Relaxed structures: I-42d ZnCN2(110) on Cmcm Gd3NbO7(111)

2 cells of ZnCN2(110) on 1 of Gd3NbO7(111), with [1-11] along [1-10]; the film is strained by −3.0% and −4.1% in the plane and +4.4% along its normal. The learned potential PET-MAD placed the film on the substrate, for up to three pairs of terminations. DFT then relaxed up to 6 Å on each side of the interface, with the rest of the substrate held and the rest of the film rigid, and the same atoms of each slab alone.

The interface (24 C, 24 Gd, 48 N, 8 Nb, 56 O and 24 Zn atoms), relaxed in r2SCAN+rVV10:
184
Lattice="6.4488 0 0 -2.1691 9.66 0 0 0 51.2" pbc="T T F"
O -0.547 3.801 6.855
O 2.729 4.228 7.196
O 0.701 6.841 7.273
Nb 4.372 3.713 7.79
Gd -0.27 8.419 8.134
Gd 0.955 5.072 8.247
O 0.953 0.798 8.432
O 3.994 7.755 8.373
O 4.264 2.256 8.98
Gd 5.465 0.259 9.134
O 4.947 4.942 9.117
O 1.202 9.41 9.434
Nb 4.143 6.655 9.918
Gd 2.037 1.689 10.093
O -0.462 7.234 10.061
O 0.993 3.709 10.237
O 2.272 6.145 10.154
O 3.608 8.348 10.877
O 6.117 1.331 11.022
Gd 5.353 3.485 11.015
Gd 1.245 8.065 11.191
O 4.394 5.534 11.648
O 1.875 0.033 11.809
O 3.272 2.782 11.786
Gd 2.231 4.775 12.205
Nb 4.228 9.53 12.355
O 2.344 9.453 12.81
O 0.994 6.67 12.885
O -0.255 3.843 13.016
Gd 2.962 1.347 13.496
Gd -1.034 6.038 13.667
O 4.476 8.137 13.678
O 0.541 1.093 13.81
O 3.282 5.657 14.139
O 1.878 3.269 14.484
Nb -0.029 2.806 14.678
Gd 2.111 7.636 14.678
O 4.513 2.343 14.871
O 0.939 9.616 15.216
O -0.599 4.519 15.546
O -0.255 7.135 15.677
Gd -1.194 9.234 15.688
Gd 3.428 4.265 15.86
O 0.196 1.769 16.34
O 1.878 5.819 16.546
O 3.227 8.602 16.47
Gd 4.28 0.897 17.039
Nb -0.029 5.727 17.039
O 4.513 5.635 17.533
O 3.163 2.852 17.608
O 1.914 0.025 17.738
Gd 2.962 7.189 18.219
Gd 1.135 2.22 18.39
O 0.196 4.319 18.401
O 0.541 6.935 18.532
O 5.451 1.839 18.862
O 1.878 9.111 19.207
Gd 4.28 3.818 19.401
Nb -0.029 8.648 19.401
O 4.513 8.185 19.594
O 3.108 5.798 19.939
O 1.589 0.716 20.257
O 1.879 3.349 20.441
Gd 0.974 5.481 20.475
Gd 5.622 0.425 20.554
O -1.072 4.809 21.121
O 0.168 7.67 21.123
O 4.033 1.962 21.22
Nb 2.152 1.962 21.755
Gd 4.213 6.71 21.761
O 0.235 1.761 22.236
O 2.076 6.049 22.419
O 3.225 8.74 22.36
Gd 5.147 3.363 22.848
O 2.348 0.541 23.216
O 2.765 3.136 23.208
Gd 1.166 8.092 23.207
O 0.305 4.587 23.806
O 4.106 5.277 23.854
O -0.996 7.727 23.942
Gd -0.019 0.128 24.038
Nb 2.179 4.921 24.142
O 5.265 2.026 24.577
Gd 3.26 1.603 25.005
O 1.574 6.52 25.018
O 2.198 9.225 25.02
Gd -0.722 6.028 25.208
O 2.168 3.759 25.676
Zn 1.997 7.967 26.408
N 1.625 0.248 26.595
N 4.399 5.086 27.124
C 2.173 1.121 27.265
C 3.977 6.212 27.288
N 3.696 7.415 27.291
Zn 1.268 3.572 27.39
N 0.366 7.209 27.365
N -0.439 2.615 27.641
N 2.735 2.091 27.763
Zn 4.221 3.386 28.048
C 0.773 6.222 27.97
Zn -1.314 8.607 28.031
C 5.976 1.507 28.178
N 1.206 5.214 28.523
N 5.909 0.404 28.684
N -0.458 8.523 29.875
N 4.001 3.639 30.018
C 0.317 9.381 30.273
C 4.698 4.56 30.421
Zn 5.216 0.143 30.509
Zn 0.932 4.957 30.497
N 3.284 0.55 30.673
N 1.128 3.043 30.798
N -0.994 5.444 30.769
N 3.257 7.897 30.845
Zn 3.002 2.409 31.16
Zn -1.301 7.309 31.165
C 0.355 2.245 31.299
C 2.503 7.063 31.302
N 6.077 1.394 31.797
N 1.8 6.175 31.773
N 3.125 2.566 33.148
N -1.184 7.396 33.148
C 3.388 3.668 33.602
C -0.921 8.498 33.602
Zn -0.22 1.034 33.751
Zn 1.92 5.864 33.751
N 3.582 4.789 34.026
N -0.727 9.619 34.026
N 0.356 4.787 34.088
N 2.496 9.617 34.088
Zn 3.005 1.035 34.364
Zn -1.304 5.865 34.364
C 0.166 3.667 34.51
C 2.306 8.497 34.51
N -0.096 2.566 34.964
N 2.044 7.396 34.964
N 2.81 1.319 36.354
N 4.95 6.149 36.354
C 3.569 2.164 36.814
C -0.74 6.994 36.814
Zn -0.204 2.45 36.967
Zn 1.936 7.279 36.967
N 0.067 0.558 37.278
N 4.361 2.974 37.252
N 2.207 5.388 37.278
N 0.052 7.804 37.252
Zn 1.953 0.037 37.564
Zn 4.092 4.867 37.564
C 1.415 4.575 37.718
C 3.555 9.405 37.718
N 0.654 3.73 38.179
N 2.793 8.56 38.179
N 2.231 0.17 39.529
N 4.371 5 39.529
C 2.348 1.294 39.985
C 4.488 6.124 39.985
Zn 0.74 3.468 40.17
Zn 2.88 8.298 40.17
N 2.422 2.424 40.423
N 4.562 7.254 40.423
N 5.651 2.344 40.531
N 1.342 7.174 40.531
Zn 4.038 3.471 40.683
Zn -0.271 8.301 40.683
C 5.508 1.222 40.979
C 1.199 6.052 40.979
N 5.306 0.112 41.446
N 0.997 4.942 41.446
N 3.859 3.853 42.624
N -0.45 8.684 42.624
C 4.544 4.715 43.144
C 0.235 9.546 43.144
Zn 5.099 0.208 43.506
Zn 0.79 5.038 43.506
N 3.148 0.713 43.629
Zn 2.833 2.582 43.615
N -1.161 5.543 43.629
Zn -1.476 7.412 43.615
N 1.191 3.291 44.207
N 3.33 8.121 44.207
C 0.255 2.468 44.305
C 2.395 7.298 44.305
N 5.789 1.718 44.421
N 1.48 6.548 44.421

The strained slab of I-42d ZnCN2(110) alone (24 C, 48 N and 24 Zn atoms), relaxed in r2SCAN+rVV10:
96
Lattice="6.4488 0 0 -2.1691 9.66 0 0 0 30.72" pbc="T T F"
N 3.061 0.152 6.613
N 4.37 5.391 6.686
C 4.371 6.581 6.694
N 4.392 7.84 6.671
C 2.88 1.341 6.766
N 2.73 2.554 6.915
Zn 2.656 8.678 7.064
N -0.574 2.624 7.317
N 1.294 7.263 7.28
Zn -0.363 8.439 7.405
Zn 1.141 3.415 7.463
Zn 4.201 3.724 7.533
C 5.741 1.518 7.836
C 1.338 6.173 7.796
N 5.56 0.423 8.329
N 1.346 5.08 8.353
N -0.401 8.535 9.485
N 4.007 3.666 9.593
C 0.317 9.403 9.963
C 4.687 4.571 10.055
Zn 5.172 0.149 10.245
Zn 0.897 4.965 10.28
N 3.244 0.579 10.425
N 1.14 3.031 10.44
N -1.019 5.441 10.475
N 3.272 7.909 10.499
Zn 3.039 2.468 10.801
Zn -1.282 7.336 10.78
C 0.373 2.231 10.947
C 2.516 7.084 10.973
N 6.093 1.391 11.456
N 1.805 6.217 11.462
N 3.174 2.598 12.802
N -1.135 7.428 12.802
C 3.437 3.7 13.256
C -0.872 8.53 13.256
Zn -0.171 1.065 13.405
Zn 1.969 5.896 13.405
N 0.406 4.819 13.743
N 3.631 4.821 13.68
N 2.545 9.649 13.743
N -0.678 9.651 13.68
Zn 3.055 1.067 14.018
Zn -1.254 5.897 14.018
C 0.216 3.699 14.164
C 2.355 8.529 14.164
N -0.047 2.598 14.618
N 2.093 7.428 14.618
N 2.859 1.351 16.008
N 4.999 6.181 16.008
C 3.619 2.196 16.469
C -0.69 7.026 16.469
Zn -0.154 2.481 16.622
Zn 1.985 7.311 16.622
N 0.116 0.59 16.933
N 4.41 3.006 16.906
N 2.256 5.42 16.933
N 0.101 7.836 16.906
Zn 2.002 0.069 17.218
Zn 4.142 4.899 17.218
C 1.464 4.607 17.372
C 3.604 9.437 17.372
N 0.703 3.762 17.834
N 2.843 8.592 17.834
N 2.281 0.202 19.184
N 4.42 5.032 19.184
C 2.397 1.326 19.639
C 4.537 6.156 19.639
Zn 0.789 3.5 19.824
Zn 2.929 8.33 19.824
N 2.471 2.456 20.078
N 4.611 7.286 20.078
N 5.7 2.376 20.185
N 1.391 7.205 20.185
Zn 4.087 3.503 20.337
Zn -0.221 8.333 20.337
C 5.557 1.254 20.634
C 1.249 6.084 20.634
N 5.355 0.144 21.1
N 1.046 4.974 21.1
N 3.908 3.885 22.278
N -0.401 8.715 22.278
C 4.593 4.747 22.798
C 0.284 9.577 22.798
Zn 5.148 0.24 23.16
Zn 0.839 5.07 23.16
N 3.197 0.745 23.283
Zn 2.882 2.614 23.269
N -1.112 5.575 23.283
Zn -1.427 7.444 23.269
N 1.24 3.322 23.861
N 3.38 8.152 23.861
C 0.304 2.5 23.959
C 2.444 7.33 23.959
N 5.838 1.75 24.075
N 1.529 6.58 24.075

The interface (24 C, 24 Gd, 48 N, 8 Nb, 56 O and 24 Zn atoms), relaxed in r2SCAN+rVV10:
184
Lattice="6.4488 0 0 -2.1691 9.66 0 0 0 50.4" pbc="T T F"
O 3.62 1.809 6.524
O 2.739 8.841 7.065
Gd -1.528 9.311 7.132
Gd 2.998 4.01 7.278
O 2 5.966 7.362
O 1.047 3.537 7.661
Nb 4.151 0.695 7.929
O -1.282 7.467 8.053
O 6.005 1.175 8.282
Gd 0.041 5.505 8.318
O 2.207 0.277 8.457
Gd 3.03 7.157 8.899
O 3.579 2.471 9.022
O 4.109 5.046 8.952
Gd 1.203 2.243 9.398
O 2.159 9.208 9.733
O 0.99 6.582 9.933
O -0.259 3.836 10.031
Nb 4.239 3.626 10.435
Gd 0.078 8.597 10.499
O 2.36 3.67 10.99
O 4.049 7.599 11.047
O 0.994 0.812 11.096
Gd 5.401 0.114 11.671
Gd 0.78 5.188 11.679
O 4.511 2.248 11.772
O 4.821 4.911 11.916
O 1.113 9.474 12.245
O -0.291 7.087 12.59
Gd 2.111 1.794 12.784
Nb 4.25 6.624 12.784
O 2.344 6.161 12.977
O 0.939 3.773 13.322
O 3.68 8.337 13.652
O -0.255 1.293 13.783
Gd 5.255 3.392 13.794
Gd 1.259 8.083 13.966
O 4.476 5.587 14.446
O 3.227 2.76 14.576
O -0.291 9.637 14.652
Gd 2.111 4.715 15.145
Nb 4.25 9.545 15.145
O 2.344 9.453 15.639
O 0.994 6.67 15.714
O -0.255 3.843 15.844
Gd 2.962 1.347 16.325
Gd -1.034 6.038 16.496
O 4.476 8.137 16.507
O 0.541 1.093 16.639
O 3.282 5.657 16.968
O 1.878 3.269 17.313
Nb -0.029 2.806 17.507
Gd 2.111 7.636 17.507
O 4.513 2.343 17.7
O 0.939 9.616 18.045
O -0.599 4.519 18.375
O -0.255 7.135 18.506
Gd -1.194 9.234 18.517
Gd 3.428 4.265 18.689
O 0.196 1.769 19.169
O 3.227 8.602 19.299
O 1.878 5.819 19.374
Nb -0.045 5.723 19.841
Gd 4.241 0.873 19.922
O 4.532 5.68 20.343
O 3.165 2.843 20.46
O 1.948 0.061 20.575
Gd 2.963 7.179 21.014
Gd 1.099 2.176 21.174
O 0.251 4.314 21.201
O 0.55 6.955 21.324
O 5.474 1.776 21.778
O 1.89 9.125 22.023
O 4.533 8.224 22.322
Nb 0.04 8.628 22.252
Gd 4.281 3.664 22.394
O 3.054 5.777 22.778
Gd 0.883 5.435 23.112
O 1.535 0.693 23.171
O 1.912 3.403 23.284
Gd 5.542 0.392 23.607
O 0.159 7.557 23.834
O -1.021 4.779 23.866
O 3.912 1.881 24.033
Gd 4.452 6.792 24.184
Nb 2.07 1.985 24.457
O 2.999 8.283 24.905
O 0.28 1.823 25.153
N 2.736 1.713 26.496
N -1.349 6.494 26.508
Zn -0.103 2.964 26.684
Zn 2.37 8.02 26.672
C 2.774 0.529 26.81
N 1.493 4.248 26.787
C 4.94 5.318 26.761
N 4.785 4.119 26.937
N 0.652 9.006 27.057
C 1.611 5.353 27.314
Zn 3.167 3.294 27.557
N 3.844 8.956 27.627
Zn -0.878 7.968 27.664
N 1.812 6.44 27.844
C 6.016 0.482 27.88
N 6.033 1.676 28.173
N 3.201 3.139 29.515
N -0.747 7.686 29.631
Zn 2.026 6.658 29.849
C 2.55 2.185 29.928
C 4.815 6.909 29.955
Zn -0.091 1.869 30.12
N 3.919 6.133 30.215
N 1.833 1.283 30.305
N 1.911 8.552 30.307
N -0.305 3.766 30.406
Zn 4.237 4.291 30.707
Zn 0.027 9.093 30.72
C 0.468 4.604 30.836
C 2.656 9.363 30.816
N 5.513 0.577 31.335
N 1.195 5.489 31.271
N 4.184 4.19 32.693
N -0.125 9.02 32.693
C 3.921 3.088 33.148
C -0.388 7.918 33.148
Zn 5.389 0.892 33.296
Zn 1.08 5.722 33.296
N 0.504 1.968 33.634
N 3.727 1.967 33.572
N -0.582 6.797 33.572
N 2.643 6.798 33.634
Zn 2.163 0.891 33.909
Zn 4.303 5.721 33.909
C 0.694 3.089 34.055
C 2.833 7.919 34.055
N 0.956 4.19 34.51
N 3.096 9.02 34.51
N 2.358 0.607 35.9
N 4.498 5.437 35.9
C 3.739 4.591 36.36
C -0.57 9.421 36.36
Zn 1.064 4.306 36.513
Zn 3.203 9.136 36.513
N 5.102 1.368 36.824
N 2.948 3.782 36.797
N 0.793 6.198 36.824
N -1.361 8.612 36.797
Zn 3.216 1.889 37.11
Zn -1.093 6.718 37.11
C 5.894 2.18 37.263
C 1.585 7.01 37.263
N 0.206 3.026 37.725
N 2.346 7.856 37.725
N 2.937 1.756 39.075
N -1.371 6.586 39.075
C 2.821 0.632 39.531
C 4.961 5.462 39.531
Zn 0.12 3.288 39.715
Zn 2.259 8.118 39.715
N 4.886 4.332 39.969
N 0.578 9.162 39.969
N 1.657 4.412 40.076
N 3.797 9.242 40.076
Zn 3.27 3.285 40.228
Zn -1.039 8.115 40.228
C 6.109 0.704 40.525
C 1.8 5.534 40.525
N -0.137 1.814 40.991
N 2.003 6.644 40.991
N 3.449 2.902 42.169
N -0.859 7.732 42.169
C 2.765 2.04 42.689
C 4.905 6.87 42.689
Zn 0.07 1.717 43.051
Zn 2.21 6.547 43.051
N 2.021 1.213 43.174
Zn 4.476 4.174 43.161
N 4.161 6.043 43.174
Zn 0.167 9.004 43.161
N -0.331 3.465 43.752
N 1.809 8.295 43.752
C 0.605 4.288 43.85
C 2.745 9.118 43.85
N 5.829 0.208 43.966
N 1.52 5.038 43.966
